Relaxed structures: amorphous Hf95Zr5 oxynitride with 31% N

A learned potential made each cell by melting and quenching, and DFT then relaxed it at 0 K.

A cell of the glass, with its volume free (Hf35N20O44Zr2), relaxed in r2SCAN+rVV10:
101
Lattice="10.9919 0 0 0 10.9919 0 0 0 10.9919" pbc="T T T"
O 10.974 4.757 0.052
N 10.291 1.808 0.157
Hf 6.229 5.495 0.227
N 2.67 1.388 0.293
O 8.186 4.204 0.327
Hf 4.353 2.806 0.4
O 10.176 7.225 0.406
O 6.808 9.04 0.495
O 1.819 6.978 0.614
Hf 3.362 8.265 0.758
N 9.314 10.242 1.006
Hf 6.968 0.049 1.056
O 7.804 1.954 1.231
Hf 8.606 8.356 1.184
O 5.823 3.845 1.292
Hf 0.877 5.567 1.679
O 1.258 3.584 1.767
O 7.524 6.141 1.784
Hf 9.598 1.267 2.023
O 2.794 9.738 2.059
O 5.282 0.109 2.258
Hf 3.11 0.669 2.261
O 3.958 2.542 2.409
Hf 7.669 3.765 2.405
O 2.63 5.408 2.74
O 4.049 7.731 2.692
N 9.547 3.081 3.017
O 7.77 0.143 3.07
N 8.367 8.371 3.154
O 1.69 1.427 3.431
Hf 2.427 3.45 3.476
O 5.853 5.146 3.507
O 10.986 5.997 3.466
O 10.322 0.223 3.646
O 6.671 2.415 3.7
Hf 7.343 6.711 3.731
Hf 4.029 6.081 4.025
Hf 3.194 9.028 4.045
Hf 5.997 0.532 4.104
O 1.222 9.036 4.05
O 3.86 0.068 4.28
O 8.2 5.012 4.287
Hf 10.092 4.368 4.527
Hf 8.933 9.919 4.451
O 0.919 3.429 4.804
O 5.786 7.335 4.836
Hf 5.594 3.657 4.887
N 3.728 4.22 4.865
Hf 0.218 1.445 4.995
Hf 0.645 7.413 4.976
N 2.748 7.193 5.233
O 9.7 8.246 5.404
O 7.05 10.212 5.391
O 5.116 1.74 5.805
N 9.787 2.94 6.109
N 4.233 9.335 6.052
N 9.917 0.046 6.238
O 1.643 0.649 6.173
O 10.537 5.752 6.227
Hf 3.608 0.285 6.464
Hf 6.042 8.481 6.522
O 6.205 4.298 6.66
N 0.828 8.247 6.911
Hf 8.691 1.517 7.011
O 7.776 7.173 6.992
Hf 2.959 7.978 7.178
Hf 9.799 7.646 7.382
Hf 0.517 10.26 7.461
Hf 10.465 4.242 7.692
O 3.499 4.247 7.797
Hf 5.033 2.989 7.861
O 2.604 9.928 7.879
N 5.053 7.163 7.955
Zr 6.943 5.595 8.078
N 6.941 1.969 8.163
O 6.461 9.544 8.254
N 4.15 1.1 8.378
O 9.618 1.718 8.675
N 8.671 4.399 8.69
O 10.533 6.321 8.796
O 0.831 3.497 8.853
O 2.303 6.987 8.92
N 10.243 9.124 8.897
Hf 6.101 0.371 9.07
O 0.874 0.389 9.165
Zr 3.647 5.467 9.306
N 5.608 4.323 9.501
Hf 5.846 8.18 9.755
Hf 2.781 10.96 9.754
N 7.444 6.709 9.926
Hf 0.664 7.767 9.948
Hf 8.232 2.493 10.022
N 7.88 0.361 10.087
Hf 9.897 10.932 10.139
Hf 9.251 5.608 10.338
O 4.383 9.603 10.324
O 1.836 9.276 10.557
O 2.978 4.12 10.694
Hf 1.019 2.892 10.763
O 5.583 1.258 10.866
N 4.704 6.829 10.903

A cell of the glass, with its volume free (Hf35N20O44Zr2), relaxed in r2SCAN+rVV10:
101
Lattice="10.7959 0 0 0 10.7959 0 0 0 10.7959" pbc="T T T"
O 2.627 3.845 0.021
N 10.327 0.37 0.115
O 5.097 1.798 0.178
O 4.875 10.136 0.687
O 10.354 8.289 0.832
O 7.589 9.745 0.798
Hf 1.36 10.621 0.865
Hf 9.394 2.16 0.954
O 2.274 8.764 1.001
O 6.879 6.51 1.175
O 4.131 7.088 1.281
O 2.481 1.278 1.447
Hf 8.65 5.638 1.446
Hf 6.384 0.696 1.466
Hf 1.954 3.165 1.789
O 4.829 4.318 1.801
Hf 1.062 7.081 1.826
Hf 9.256 9.802 1.841
N 8.432 3.734 1.906
Zr 4.081 8.955 2.159
O 0.176 2.416 2.415
O 1.476 5.164 2.468
N 8.613 0.93 2.648
Hf 5.6 5.991 2.676
O 10.016 6.507 2.705
O 0.349 10.238 2.854
O 5.987 10.082 3.03
N 5.727 1.9 3.116
Hf 7.651 2.842 3.508
O 2.16 7.77 3.539
O 8.761 8.854 3.535
O 2.822 3.229 3.553
O 5.065 7.839 3.585
O 3.325 10.185 3.665
Hf 10.331 1.186 3.974
N 6.553 4.46 4
O 4.027 5.544 4.011
Hf 4.756 3.492 4.158
N 7.301 6.817 4.194
Hf 4.958 0.434 4.447
Hf 2.033 4.952 4.416
Hf 6.913 8.759 4.423
Hf 9.438 7.036 4.567
Hf 1.486 9.427 4.608
O 9.212 2.739 4.907
O 1.289 0.694 5.001
O 0.36 5.867 5.136
Hf 3.913 7.405 5.287
O 9.407 0.207 5.521
O 3.951 1.938 5.526
O 1.236 3.412 5.619
O 5.236 9.54 5.602
O 6.532 1.317 5.664
O 8.806 5.431 5.749
N 10.723 8.358 5.675
Hf 6.802 5.571 5.86
N 2.796 5.874 6.13
O 5.27 4.08 6.194
N 2.589 8.709 6.234
Hf 10.326 4.295 6.397
N 7.688 8.788 6.403
Hf 2.082 1.767 6.58
Hf 8.356 1.627 6.669
N 5.325 6.928 6.714
Hf 1.205 6.92 6.902
Hf 9.494 9.489 6.962
Hf 5.304 2.082 7.339
O 0.865 0.278 7.506
Hf 5.905 8.908 7.476
N 9.645 2.898 7.65
O 3.55 0.637 7.663
Hf 4.22 5.224 7.714
O 7.113 2.749 7.897
O 7.368 5.492 7.986
N 10.736 5.59 8.023
Hf 2.313 9.706 8.02
N 8.998 0.414 8.18
O 1.456 2.747 8.275
N 5.99 0.086 8.563
N 4.285 3.306 8.567
O 2.516 5.954 8.586
O 1.069 8.234 8.568
O 9.264 8.767 8.913
Hf 10.649 1.459 8.959
Hf 8.426 4.038 9.038
O 3.874 8.834 9.067
O 6.756 8.395 9.246
Hf 1.164 4.449 9.478
Hf 7.804 10.317 9.595
N 4.795 5.887 9.696
Hf 4.327 0.348 9.8
Zr 6.787 6.453 9.776
Hf 10.355 7.284 9.755
O 2.245 0.035 9.857
N 10.322 3.274 10.22
Hf 3.202 7.152 10.187
O 6.825 4.178 10.278
N 8.891 5.906 10.256
Hf 4.846 3.832 10.581
N 1.229 6.333 10.744
O 7.721 1.355 10.774

A cell of the glass, with its volume free (Hf35N20O44Zr2), relaxed in r2SCAN+rVV10:
101
Lattice="10.8397 0 0 0 10.8397 0 0 0 10.8397" pbc="T T T"
Hf 8.817 8.162 0.118
Hf 10.569 0.116 0.182
O 3.322 1.773 0.189
O 4.302 10.268 0.399
Hf 9.797 2.994 0.614
Hf 4.152 6.201 0.633
O 1.649 10.095 0.569
N 0.813 1.857 0.666
Zr 7.373 5.325 0.681
Hf 0.911 6.227 0.795
Hf 5.854 8.931 1.021
Hf 4.434 3.23 1.232
N 9.2 1.104 1.45
N 7.28 7.418 1.445
O 9.899 9.348 1.466
Hf 7.116 1.357 1.613
O 7.732 3.385 1.648
Hf 2.28 0.897 1.738
O 2.536 5.637 2.034
O 5.389 4.984 2.06
O 6.575 10.402 2.071
O 10.4 6.689 2.367
O 4.704 7.826 2.386
O 2.955 2.845 2.631
O 10.242 3.509 2.568
O 5.464 2.263 2.822
O 7.893 5.399 2.85
O 0.948 1.11 3.294
Hf 10.067 8.674 3.286
Hf 9.708 1.612 3.425
Hf 6.44 6.867 3.386
O 3.376 10.72 3.362
O 7.734 1.591 3.56
Hf 6.916 3.6 3.619
Hf 9.731 5.183 3.63
N 1.256 8.717 3.711
Hf 2.647 4.623 3.846
Hf 3.251 8.409 3.958
O 8.29 7.848 4.121
O 10.009 10.489 4.217
O 3.619 6.356 4.35
O 0.766 4.958 4.396
Hf 4.32 1.325 4.512
O 8.852 3.567 4.7
Hf 1.294 10.589 4.758
N 6.501 5.307 4.902
O 3.945 3.449 5.03
N 5.693 7.844 5.173
O 6.566 2.792 5.55
N 2.719 1.226 5.746
O 9.387 5.909 5.658
N 3.001 9.359 5.761
O 5.432 0.237 5.853
Hf 4.735 5.846 6.021
Hf 7.796 7.496 6.07
O 2.475 5.094 6.2
O 0.582 2.884 6.305
Hf 7.815 4.342 6.399
Hf 0.398 4.904 6.45
Hf 4.815 8.942 6.646
O 0.484 10.766 6.71
Hf 2.883 3.001 6.914
Hf 6.468 1.517 7.09
O 9.237 8.498 7.149
O 8.532 0.824 7.174
O 6.972 6.056 7.289
Hf 2.482 0.014 7.46
O 6.754 8.727 7.503
O 9.604 4.233 7.627
N 4.258 7.159 7.648
Hf 10.566 1.625 7.664
O 4.338 4.561 7.669
O 0.637 6.429 7.855
O 7.032 3.315 7.995
N 4.491 1.996 8.09
O 1.67 4.144 8.298
Hf 8.121 10.024 8.349
N 1.691 1.577 8.494
Hf 10.825 8.327 8.47
Hf 2.79 5.87 8.569
O 1.707 9.224 8.605
O 4.062 10.021 8.556
O 6.588 0.415 8.848
Zr 6.246 7.22 9.11
Hf 5.454 3.743 9.178
Hf 9.804 5.41 9.331
O 9.942 1.743 9.604
N 9.714 9.731 9.553
Hf 4.83 0.809 9.775
N 8.15 6.579 9.775
Hf 1.826 2.995 10.087
O 7.155 9.09 10.116
N 5.791 5.463 10.242
N 10.583 7.245 10.245
Hf 3.023 8.987 10.164
O 8.588 4.143 10.301
N 3.511 4.334 10.414
N 2.441 6.936 10.371
N 4.782 7.866 10.425
N 0.348 4.523 10.715
N 5.859 2.314 10.827

A cell of the glass, with its volume free (Hf36N20O46Zr2), relaxed in r2SCAN+rVV10:
104
Lattice="10.8862 0 0 0 10.8862 0 0 0 10.8862" pbc="T T T"
Hf 5.674 7.663 0.143
O 4.49 9.332 0.26
Hf 8.207 4.753 0.445
O 5.123 1.04 0.481
N 0.391 1.935 0.888
N 6.577 3.668 0.943
O 10.105 10.275 0.861
N 2.5 4.528 1.079
O 0.559 7.485 1.244
O 7.828 0.568 1.294
Hf 4.813 4.815 1.413
O 7.292 8.82 1.518
O 3.587 6.945 1.567
O 1.83 10.119 1.551
Hf 3.741 10.737 1.694
N 5.966 6.515 1.932
N 3.033 1.849 2.043
O 8.843 3.172 2.02
Hf 9.67 1.211 2.089
O 8.754 5.752 2.131
Hf 1.813 6.293 2.335
Hf 1.418 3.124 2.443
Hf 0.21 9.229 2.434
Hf 6.843 2.664 2.701
O 4.877 9.429 2.814
O 4.993 3.638 2.924
O 0.423 4.963 2.991
Hf 7.641 7.19 2.966
Zr 6.837 10.335 2.954
O 5.575 1.071 3.16
Hf 4.484 7.477 3.331
O 9.528 8.256 3.253
O 1.624 8.244 3.452
O 10.467 10.844 3.499
O 10.588 2.495 3.606
O 8.122 1.166 3.749
Hf 9.442 4.386 3.663
O 7.34 4.054 4.014
Zr 3.952 2.196 4.058
N 2.989 6.234 4.168
O 2.348 3.422 4.268
N 7.257 8.954 4.405
O 6.006 6.731 4.509
O 3.381 0.333 4.565
N 8.673 6.244 4.888
Hf 9.604 1.471 5.205
Hf 9.192 8.372 5.232
O 4.02 8.613 5.297
Hf 1.953 7.843 5.393
N 4.744 3.555 5.558
Hf 7.013 5.279 5.62
N 9.377 3.619 5.722
Hf 3.052 4.869 5.707
O 0.023 7.27 5.782
Hf 5.958 8.415 6.02
O 9.466 10.245 6.114
O 0.356 1.202 6.343
Hf 3.568 10.489 6.375
O 1.223 4.427 6.483
Hf 10.14 5.476 6.669
N 1.719 9.406 6.773
N 5.683 10.344 6.836
O 8.264 1.465 6.878
O 2.647 6.741 6.934
O 7.842 8.385 6.932
O 2.961 1.565 7.03
O 5.772 6.562 7.039
Hf 4.634 2.77 7.432
Hf 1.201 2.575 7.492
N 8.074 5.389 7.497
Hf 7.7 10.537 7.572
Hf 0.015 10.431 7.723
Hf 8.427 3.304 7.807
O 3.734 4.506 7.87
N 6.399 3.375 8.242
O 10.45 3.82 8.189
O 10.122 6.795 8.361
Hf 2.374 8.176 8.399
O 3.831 9.441 8.387
Hf 5.806 5.351 8.682
Hf 8.149 7.391 8.749
N 9.221 9.9 8.814
N 0.341 1.209 8.982
O 4.651 1.525 9.059
O 7.049 0.492 9.449
O 0.934 9.266 9.4
O 1.937 3.257 9.463
O 1.718 6.638 9.609
N 6.657 8.851 9.572
Hf 5.088 10.455 9.579
O 4.395 6.589 9.731
Hf 2.904 5.041 9.844
N 8.527 2.987 9.967
Hf 10.575 3.008 10.115
N 7.086 6.083 10.098
Hf 6.389 2.393 10.168
N 4.619 3.909 10.322
Hf 10.753 6.89 10.347
O 2.866 0.373 10.47
O 9.078 7.914 10.557
Hf 8.231 9.896 10.65
Hf 0.907 0.046 10.665
O 10.309 4.99 10.787
Hf 3.343 2.289 10.877

A cell of the glass, with its volume free (Hf36N20O44Zr), relaxed in r2SCAN+rVV10:
101
Lattice="10.8898 0 0 0 10.8898 0 0 0 10.8898" pbc="T T T"
Hf 0.891 5.716 0.295
N 0.29 1.842 0.433
O 2.071 3.918 0.458
O 6.373 6.26 0.588
Hf 6.797 0.072 0.685
O 1.961 10.749 0.744
Hf 1.226 8.72 0.84
Hf 9.837 3.37 1.046
O 4.851 10.453 1.091
Hf 2.285 1.961 1.156
O 8.056 4.376 1.158
Hf 10.532 0.313 1.663
N 6.724 1.944 1.829
O 4.006 6.21 1.806
O 1.229 6.898 1.926
N 8.448 10.628 1.937
O 8.735 7.074 2.021
O 10.719 4.891 2.134
O 6.276 8.681 2.194
O 10.798 9.234 2.369
O 9.766 1.99 2.635
Hf 6.049 6.467 2.606
N 3.442 2.397 2.661
N 2.669 8.983 2.836
Hf 8.155 8.848 3.004
Hf 4.597 9.469 3.144
N 1.147 0.835 3.223
Hf 5.328 2.802 3.272
O 5.973 4.651 3.281
Hf 10.38 6.571 3.287
Hf 2.745 6.903 3.307
Hf 7.992 1.299 3.389
O 4.732 0.466 3.84
O 4.612 7.253 3.972
O 7.1 7.239 4.193
Hf 0.865 9.679 4.164
Hf 2.952 1.376 4.426
O 2.302 5.3 4.396
O 1.027 7.584 4.519
O 9.531 8.432 4.463
O 7.585 10.311 4.458
Hf 10.79 1.878 4.615
O 9.04 2.886 4.679
N 6.625 2.021 4.8
O 4.155 3.018 5.037
O 10.142 5.755 4.995
O 5.158 9.278 5.192
N 10.312 0.051 5.264
O 2.352 10.374 5.345
O 1.566 2.597 5.514
Hf 5.931 0.237 5.665
Hf 5.748 7.197 5.725
Hf 2.849 4.209 5.888
Hf 7.622 3.35 6.001
Hf 8.965 9.62 6.08
Hf 0.323 6.743 6.432
N 6.919 5.323 6.482
O 4.289 5.764 6.564
N 4.256 0.754 6.76
O 7.233 8.052 6.812
O 1.968 8.032 7.08
Zr 3.241 9.854 7.084
N 7.281 10.601 7.224
O 1.753 5.414 7.259
N 9.895 8.139 7.336
O 8.863 2.477 7.353
O 4.593 8.287 7.436
O 9.987 5.364 7.538
O 6.288 2.732 7.611
Hf 8.298 6.437 7.677
O 3.741 3.492 7.823
Hf 3.185 6.765 7.999
Hf 5.699 4.672 8.091
O 9.992 0.036 8.433
Hf 4.757 1.665 8.531
Hf 6.554 9.102 8.511
Hf 8.162 0.955 8.74
O 0.675 2.738 8.684
O 2.103 10.381 8.718
Hf 9.634 3.76 8.775
O 5.036 6.447 9.015
O 4.901 10.33 8.995
N 7.669 4.844 9.178
Hf 2.414 3.543 9.36
N 8.021 7.583 9.41
Hf 9.688 8.857 9.387
Hf 0.704 0.776 9.519
O 2.567 5.737 9.76
N 7.776 10.106 9.913
O 6.3 1.405 9.954
N 3.055 1.658 9.973
N 5.013 3.911 10.121
N 8.754 2.386 10.191
N 10.192 4.811 10.444
N 10.811 7.491 10.547
Hf 3.536 10.26 10.463
O 2.935 8.378 10.591
O 10.725 10.113 10.734
Hf 6.919 3.262 10.803
Hf 4.512 5.725 10.805
Hf 8.442 6.154 10.87

A cell of the glass, with its volume free (Hf35N20O44Zr2), relaxed in r2SCAN+rVV10:
101
Lattice="10.9484 0 0 0 10.9484 0 0 0 10.9484" pbc="T T T"
N 7.669 1.12 0.081
Hf 9.731 0.83 0.221
N 4.197 6.753 0.225
Hf 6.006 10.662 0.279
O 9.915 7.657 0.383
O 7.097 5.933 0.475
O 1.139 5.707 0.879
Hf 3.123 5.128 0.955
O 7.128 3.354 1.181
O 10.235 2.383 1.344
O 9.473 5.019 1.31
N 2.431 0.794 1.4
N 1.977 8.867 1.383
Hf 3.834 2.232 1.545
Hf 3.979 8.28 1.691
Hf 0.541 7.462 1.831
Hf 8.196 8.657 1.773
O 5.921 9.212 1.922
N 8.821 10.711 1.865
Hf 0.091 4.175 2.111
N 4.752 4.264 2.058
Hf 7.671 1.701 2.242
O 5.787 0.901 2.266
Hf 6.839 4.976 2.343
O 2.225 3.814 2.511
O 7.755 6.882 2.72
N 3.282 6.633 2.921
O 10.06 8.509 2.898
Hf 2.07 10.671 3.098
O 0.216 6.092 3.324
O 7.867 3.545 3.43
O 3.791 9.57 3.438
Hf 9.621 10.447 3.742
Hf 3.739 4.729 3.841
N 0.372 0.551 3.861
O 7.685 9.264 3.864
Hf 5.775 10.064 3.91
O 2.984 1.373 4.009
O 10.605 3.477 3.968
O 1.445 8.696 4.117
O 8.402 1.122 4.161
O 6.215 5.557 4.198
O 5.072 3.341 4.711
Hf 7.271 7.28 4.656
Hf 3.21 7.719 4.716
N 5.401 8.208 4.699
Hf 1.046 2.209 4.843
Zr 0.011 7.409 4.86
Hf 8.945 2.91 4.981
O 2.419 3.742 5.238
O 5.515 0.588 5.33
O 9.957 9.267 5.476
O 9.158 6.708 5.573
Hf 3.987 1.993 5.806
N 4.073 5.996 5.754
O 1.507 6.606 5.896
Zr 5.806 4.67 6.138
O 2.046 1.298 6.427
N 10.468 2.485 6.478
N 8.066 4.061 6.527
O 3.396 8.969 6.557
N 6.753 6.5 6.673
Hf 5.296 7.993 6.778
O 8.244 0.95 6.852
N 6.834 9.383 6.929
Hf 2.627 5.062 6.963
Hf 9.538 10.347 7.038
N 4.317 3.623 7.239
Hf 6.22 0.372 7.338
Hf 8.621 5.947 7.349
O 0.445 10.788 7.519
Hf 2.532 10.483 7.605
N 4.22 0.878 7.684
Hf 0.724 1.907 8.042
Hf 8.656 2.668 7.962
O 1.944 3.468 8.302
O 6.739 2.164 8.369
O 2.9 6.119 8.629
N 9.258 9.143 8.566
N 10.207 6.383 8.828
N 5.287 7.799 8.845
Hf 7.254 8.778 8.916
Hf 3.748 2.617 9.001
O 7.653 6.69 9.144
N 1.86 9.058 9.085
O 10.041 1.747 9.24
O 6.248 10.545 9.234
O 2.203 0.947 9.289
O 8.312 4.029 9.513
Hf 3.398 7.775 9.52
Hf 10.789 8.302 9.49
O 5.234 4.182 9.715
Hf 5.793 6.06 9.961
Hf 6.701 2.798 10.31
Hf 9.051 5.777 10.474
O 4.947 1.644 10.748
O 0.024 10.245 10.727
Hf 2.068 10.419 10.843
O 3.027 3.339 10.944
O 7.393 9.055 10.925
O 4.102 9.63 10.897
